Relaxed surfaces of Cs2BeI4 (Pnma)

Miller indices refer to the conventional cell with roughly a = 10.6 Å, b = 8.1 Å, c = 14.1 Å. A slab's termination, or an adsorbate's site, needn't be the most stable one. Unless it was free, the lattice is the bulk crystal's, which may come from another functional.

A (001) slab (8 Be, 16 Cs and 32 I atoms), relaxed in r2SCAN+rVV10 with the first 28 atoms held:
56
Lattice="8.008 0 0 0 10.7422 0 0 0 41.841" pbc="T T F"
Cs 6.006 0.34 15.139
I 0.023 3.595 15.359
I 3.981 3.595 15.359
Cs 2.002 6.967 15.932
I 2.002 0.236 15.974
I 6.006 7.494 16.193
Be 2.002 2.652 16.357
Be 6.006 8.091 18.534
I 2.002 3.248 18.699
I 6.006 10.506 18.918
Cs 6.006 3.775 18.96
I 4.027 7.148 19.533
I 7.985 7.148 19.533
Cs 2.002 10.402 19.753
Cs 2.002 5.031 22.088
I 4.027 1.776 22.308
I 7.985 1.776 22.308
I 6.006 5.135 22.923
Cs 6.006 9.147 22.881
I 2.002 8.619 23.142
Be 6.006 2.72 23.307
Be 2.002 8.023 25.484
I 6.006 2.123 25.648
Cs 2.002 1.596 25.909
I 2.002 5.607 25.867
I 0.023 8.966 26.482
I 3.981 8.966 26.482
Cs 6.006 5.711 26.702
Cs 2.002 4.985 8.177
I 4.026 1.811 8.346
I 7.986 1.811 8.346
I 6.006 5.225 9.024
I 2.002 8.611 9.224
Be 6.006 2.766 9.299
Cs 6.006 9.414 9.419
Be 2.002 7.967 11.55
I 6.006 2.111 11.683
Cs 2.002 1.558 11.939
I 2.002 5.555 11.926
I 0.055 8.905 12.645
I 3.949 8.905 12.645
Cs 6.006 5.665 12.812
Cs 6.006 0.293 29.029
I 0.055 3.533 29.196
I 3.949 3.533 29.196
I 2.002 0.184 29.915
Cs 2.002 6.929 29.902
I 6.006 7.482 30.158
Be 2.002 2.596 30.291
Cs 6.006 4.043 32.421
Be 6.006 8.137 32.542
I 2.002 3.24 32.617
I 6.006 10.596 32.817
I 4.026 7.182 33.495
I 7.986 7.182 33.495
Cs 2.002 10.356 33.664
